Relaxed structures: P-6m2 MoP(10-10) on Im-3m Ta(110)

3 cells of MoP(10-10) on 4 of Ta(110), with [1-210] along [001]; the film is strained by +2.0% and −2.3% in the plane and +0.5% along its normal. The learned potential PET-MAD placed the film on the substrate, for up to three pairs of terminations. DFT then relaxed up to 6 Å on each side of the interface, with the rest of the substrate held and the rest of the film rigid, and the same atoms of each slab alone.

The interface (15 Mo, 15 P and 20 Ta atoms), relaxed in r2SCAN+rVV10:
50
Lattice="1.9018 2.6896 0 -7.6072 5.3791 0 0 0 38.4" pbc="T T F"
Ta -0.95 2.687 7.617
Ta -4.754 5.377 7.617
Ta -1.901 5.377 7.617
Ta -5.705 8.066 7.617
Ta 0.951 1.344 9.822
Ta -2.852 4.034 9.822
Ta 0 4.034 9.822
Ta -3.803 6.723 9.822
Ta 0 0 12.187
Ta -3.804 2.69 12.187
Ta -0.951 2.69 12.187
Ta -4.755 5.379 12.187
Ta -3.803 6.723 14.418
Ta 0.938 1.354 14.454
Ta -2.838 4.023 14.454
Ta 0.001 4.033 14.545
Ta -4.753 5.377 16.751
Ta -1.989 5.44 16.771
Ta -5.615 8.004 16.771
Ta -0.95 2.688 17.029
P -3.802 6.721 18.658
P 1.09 3.262 18.881
P -1.087 4.801 18.881
Mo -3.457 4.46 19.637
Mo -6.048 6.292 19.637
Mo -0.949 2.687 20.012
P -4.752 5.376 21.509
P 0.376 1.75 21.721
P -2.273 3.623 21.721
Mo 0.002 4.031 22.631
Mo -2.558 5.842 22.571
Mo -5.045 7.6 22.571
P 1.27 3.135 24.465
P -1.265 4.928 24.465
P -3.801 6.721 24.465
Mo -0.95 2.687 25.394
Mo -3.486 4.48 25.394
Mo -6.021 6.273 25.394
P 0.317 1.791 27.274
P -2.219 3.584 27.274
P -4.755 5.377 27.274
Mo -0.001 4.03 28.2
Mo -2.537 5.823 28.2
Mo -5.072 7.616 28.2
P 1.267 3.132 30.114
P -1.269 4.925 30.114
P -3.805 6.718 30.114
Mo -0.952 2.683 30.815
Mo -3.488 4.476 30.815
Mo -6.023 6.269 30.815

The strained slab of P-6m2 MoP(10-10) alone (15 Mo and 15 P atoms), relaxed in r2SCAN+rVV10:
30
Lattice="1.9018 2.6896 0 -7.6072 5.3791 0 0 0 25.6" pbc="T T F"
P -0.631 0.446 6.763
P -3.166 2.239 6.763
P -5.702 4.032 6.763
Mo -0.947 2.686 7.795
Mo -3.482 4.479 7.795
Mo -6.018 6.272 7.795
P 0.321 1.79 9.634
P -2.215 3.583 9.634
P -4.751 5.376 9.634
Mo -1.898 1.342 10.564
Mo -4.434 3.135 10.564
Mo -6.969 4.928 10.564
P -0.629 0.446 12.433
P -3.165 2.239 12.433
P -5.701 4.032 12.433
Mo -0.948 2.687 13.363
Mo -3.484 4.48 13.363
Mo -6.019 6.273 13.363
P 0.319 1.791 15.242
P -2.217 3.584 15.242
P -4.753 5.377 15.242
Mo 0.001 4.03 16.169
Mo -2.535 5.823 16.169
Mo -5.07 7.617 16.169
P 1.269 3.133 18.082
P -1.267 4.926 18.082
P -3.803 6.719 18.082
Mo -0.95 2.684 18.783
Mo -3.486 4.477 18.783
Mo -6.021 6.27 18.783
